Relaxed structures: Fm-3m Na2O(111) on F-43m BAs(111)B

3 cells of Na2O(111) on 4 of BAs(111)B, with [11-2] along [10-1]; the film is strained by +1.1% and +1.1% in the plane and −0.6% along its normal. The learned potential PET-MAD placed the film on the substrate, for up to three pairs of terminations. DFT then relaxed up to 6 Å on each side of the interface, with the rest of the substrate held and the rest of the film rigid, and the same atoms of each slab alone.

The interface (32 As, 32 B, 36 Na and 18 O atoms), relaxed in r2SCAN+rVV10:
118
Lattice="6.7606 0 0 -3.3803 5.8548 0 0 0 53.76" pbc="T T F"
B 1.694 1.057 7.001
B 0.07 3.866 7
B 3.316 3.871 7.002
As -0.113 1.885 7.143
As 3.495 1.893 7.141
As 1.692 5.016 7.141
As -1.687 4.883 7.202
B -0.004 1.949 9.291
B 3.39 1.949 9.291
B -1.687 4.881 9.348
B 1.693 4.89 9.29
As -0.001 0.005 9.997
As 3.387 0.005 9.996
As -1.688 2.926 9.996
As 1.693 2.931 9.982
B 0 0 12.054
B 3.38 0 12.054
B -1.69 2.927 12.054
B 1.69 2.927 12.054
As 1.69 0.976 12.744
As 5.07 0.976 12.744
As 0 3.903 12.744
As 3.38 3.903 12.744
B 1.69 0.976 14.814
B 5.07 0.976 14.814
B 0 3.903 14.814
B 3.38 3.903 14.814
As 0 1.952 15.504
As 3.38 1.952 15.504
As -1.69 4.879 15.504
As 1.69 4.879 15.504
B 0 1.952 17.574
B 3.38 1.952 17.574
B -1.69 4.879 17.574
B 1.69 4.879 17.574
As 0 0 18.264
As 3.38 0 18.264
As -1.69 2.927 18.264
As 1.69 2.927 18.264
B 0 0 20.334
B 3.38 0 20.334
B -1.69 2.927 20.334
B 1.69 2.927 20.334
As 1.69 0.976 21.024
As 5.07 0.976 21.024
As 0 3.903 21.024
As 3.38 3.903 21.024
B 1.689 0.976 23.078
B 5.076 0.968 23.1
B -0.007 3.898 23.099
B 3.373 3.918 23.094
As 3.385 1.963 23.718
As 0.006 1.947 23.784
As -1.692 4.884 23.776
As 1.667 4.868 23.846
B 3.429 2.001 25.727
B -0.012 1.917 25.843
B -1.718 4.875 25.831
B 1.696 4.895 26.012
As 3.291 0.113 26.518
As 1.723 2.821 26.566
As -1.68 2.926 26.588
As -3.352 5.854 26.631
B 2.399 1.377 28.235
Na -0.439 1.59 28.965
Na 3.745 3.962 28.959
Na 0.394 4.94 29.121
O 2.482 1.415 29.532
O -0.96 3.459 30.364
O 2.356 5.374 30.352
Na 4.645 1.501 30.955
Na 1.283 3.411 31.003
Na -2.147 5.377 30.97
Na -0.991 3.441 32.615
Na 2.369 5.396 32.611
Na 2.39 1.471 32.918
O 4.601 1.485 33.42
O 1.281 3.393 33.421
O -2.11 5.418 33.42
Na 0.067 1.482 34.215
Na 3.54 3.49 34.212
Na 0.161 5.327 34.218
Na 4.636 1.482 35.797
Na 1.255 3.433 35.797
Na -2.125 5.385 35.797
O 0.13 1.482 36.575
O 3.51 3.433 36.575
O 0.13 5.385 36.575
Na 2.383 1.482 37.356
Na -0.998 3.434 37.356
Na 2.383 5.385 37.356
Na 0.129 1.482 38.93
Na 3.509 3.433 38.93
Na 0.129 5.385 38.93
O 2.383 1.482 39.708
O -0.997 3.433 39.708
O 2.383 5.385 39.708
Na 4.636 1.482 40.489
Na 1.256 3.434 40.489
Na -2.124 5.385 40.489
Na 2.382 1.482 42.063
Na -0.998 3.433 42.063
Na 2.382 5.385 42.063
O 4.639 1.481 42.839
O 1.259 3.433 42.839
O -2.121 5.385 42.839
Na 0.128 1.481 43.607
Na 3.509 3.432 43.607
Na 0.128 5.384 43.607
Na 4.64 1.483 45.182
Na 1.259 3.435 45.182
Na -2.121 5.386 45.182
O 0.132 1.483 45.977
O 3.512 3.435 45.977
O 0.132 5.387 45.977
Na 2.386 1.482 46.787
Na -0.995 3.433 46.787
Na 2.386 5.385 46.787

The strained slab of Fm-3m Na2O(111) alone (36 Na and 18 O atoms), relaxed in r2SCAN+rVV10:
54
Lattice="6.7606 0 0 -3.3803 5.8548 0 0 0 30.72" pbc="T T F"
Na 0.113 1.481 6.709
Na 3.493 3.433 6.709
Na 0.113 5.384 6.709
O 2.366 1.481 7.509
O -1.014 3.433 7.509
O 2.366 5.385 7.509
Na 4.62 1.482 8.289
Na 1.24 3.433 8.289
Na -2.14 5.385 8.289
Na 2.366 1.483 9.869
Na -1.014 3.434 9.869
Na 2.366 5.386 9.869
O 4.62 1.483 10.653
O 1.239 3.435 10.653
O -2.141 5.386 10.653
Na 0.113 1.483 11.43
Na 3.493 3.435 11.43
Na 0.113 5.387 11.43
Na 4.619 1.485 13.008
Na 1.239 3.436 13.008
Na -2.142 5.388 13.008
O 0.113 1.485 13.786
O 3.493 3.436 13.786
O 0.113 5.388 13.786
Na 2.366 1.485 14.567
Na -1.014 3.437 14.567
Na 2.366 5.388 14.567
Na 0.112 1.485 16.141
Na 3.492 3.436 16.141
Na 0.112 5.388 16.141
O 2.366 1.485 16.919
O -1.014 3.436 16.919
O 2.366 5.388 16.919
Na 4.619 1.485 17.7
Na 1.239 3.437 17.7
Na -2.141 5.388 17.7
Na 2.365 1.485 19.274
Na -1.015 3.436 19.274
Na 2.365 5.388 19.274
O 4.623 1.484 20.05
O 1.242 3.436 20.05
O -2.138 5.388 20.05
Na 0.112 1.484 20.818
Na 3.492 3.435 20.818
Na 0.112 5.387 20.818
Na 4.623 1.486 22.393
Na 1.243 3.438 22.393
Na -2.138 5.389 22.393
O 0.115 1.486 23.188
O 3.495 3.438 23.188
O 0.115 5.39 23.188
Na 2.369 1.484 23.998
Na -1.011 3.436 23.998
Na 2.369 5.388 23.998

The interface (32 As, 32 B, 36 Na and 18 O atoms), relaxed in r2SCAN+rVV10:
118
Lattice="6.7606 0 0 -3.3803 5.8548 0 0 0 56" pbc="T T F"
As -1.674 2.947 6.992
B -0.211 2.083 8.496
B 3.572 2.063 8.457
B -1.692 4.636 8.537
B 1.7 4.904 8.754
As 0.039 0.035 9.006
As 3.367 0.016 8.986
As 1.701 2.938 8.988
As 5.035 2.926 9.638
B 0.003 0.011 11.203
B 3.381 0.011 11.189
B 1.686 2.923 11.209
B -1.682 2.917 11.541
As 1.698 0.974 11.915
As 5.068 0.943 11.976
As 0.018 3.933 11.972
As 3.363 3.914 11.971
B 1.69 0.976 14.033
B 5.07 0.976 14.033
B 0 3.903 14.033
B 3.38 3.903 14.033
As 0 1.952 14.723
As 3.38 1.952 14.723
As -1.69 4.879 14.723
As 1.69 4.879 14.723
B 0 1.952 16.793
B 3.38 1.952 16.793
B -1.69 4.879 16.793
B 1.69 4.879 16.793
As 0 0 17.483
As 3.38 0 17.483
As -1.69 2.927 17.483
As 1.69 2.927 17.483
B 0 0 19.553
B 3.38 0 19.553
B -1.69 2.927 19.553
B 1.69 2.927 19.553
As 1.69 0.976 20.243
As 5.07 0.976 20.243
As 0 3.903 20.243
As 3.38 3.903 20.243
B 1.69 0.976 22.313
B 5.07 0.976 22.313
B 0 3.903 22.313
B 3.38 3.903 22.313
As 0 1.952 23.003
As 3.38 1.952 23.003
As -1.69 4.879 23.003
As 1.69 4.879 23.003
B 3.382 1.952 24.954
B 0.001 1.944 25.123
B -1.696 4.883 25.123
B 1.698 4.884 25.122
As 0.001 0 25.831
As 3.381 0.055 25.766
As 1.74 2.901 25.766
As 5.025 2.9 25.767
B 3.37 0.913 27.655
B 2.49 2.481 27.655
B 4.287 2.462 27.657
B 6.757 0.003 27.882
As 1.653 0.914 28.87
As 5.141 0.973 28.868
As 3.345 3.967 28.875
Na 1.248 1.973 31.648
Na -2.136 3.881 31.628
Na 1.217 5.852 31.654
O 0.108 0 32.635
O 0.108 3.902 32.602
O 3.489 1.95 32.651
Na -1.015 1.949 33.33
Na 2.37 3.907 33.329
Na -1.027 5.851 33.326
Na 0.111 3.904 34.931
Na 0.11 0.001 34.952
Na 3.49 1.949 34.954
O -1.015 1.952 35.741
O 2.363 3.904 35.74
O -1.017 5.853 35.74
Na 1.236 1.954 36.503
Na -2.14 3.903 36.502
Na 1.236 5.852 36.503
Na 2.364 0 38.095
Na -1.016 1.952 38.095
Na 2.364 3.903 38.095
O 4.619 0 38.873
O 1.238 1.952 38.873
O -2.142 3.903 38.873
Na 0.111 0 39.654
Na 3.491 1.952 39.654
Na 0.111 3.904 39.654
Na 4.617 0 41.228
Na 1.237 1.952 41.228
Na -2.143 3.903 41.228
O 0.112 0 42.006
O 3.492 1.952 42.006
O 0.111 3.903 42.006
Na 2.365 0 42.786
Na -1.016 1.952 42.786
Na 2.365 3.904 42.786
Na 0.11 0 44.361
Na 3.491 1.952 44.361
Na 0.11 3.903 44.361
O 2.368 0 45.137
O -1.013 1.951 45.137
O 2.368 3.903 45.137
Na 1.237 1.951 45.905
Na -2.143 3.902 45.905
Na 1.237 5.854 45.905
Na 2.368 0.001 47.48
Na -1.012 1.953 47.48
Na 2.368 3.904 47.48
O 4.62 0.002 48.275
O 1.24 1.953 48.275
O -2.14 3.905 48.275
Na 0.114 0 49.084
Na 3.494 1.951 49.084
Na 0.114 3.903 49.084
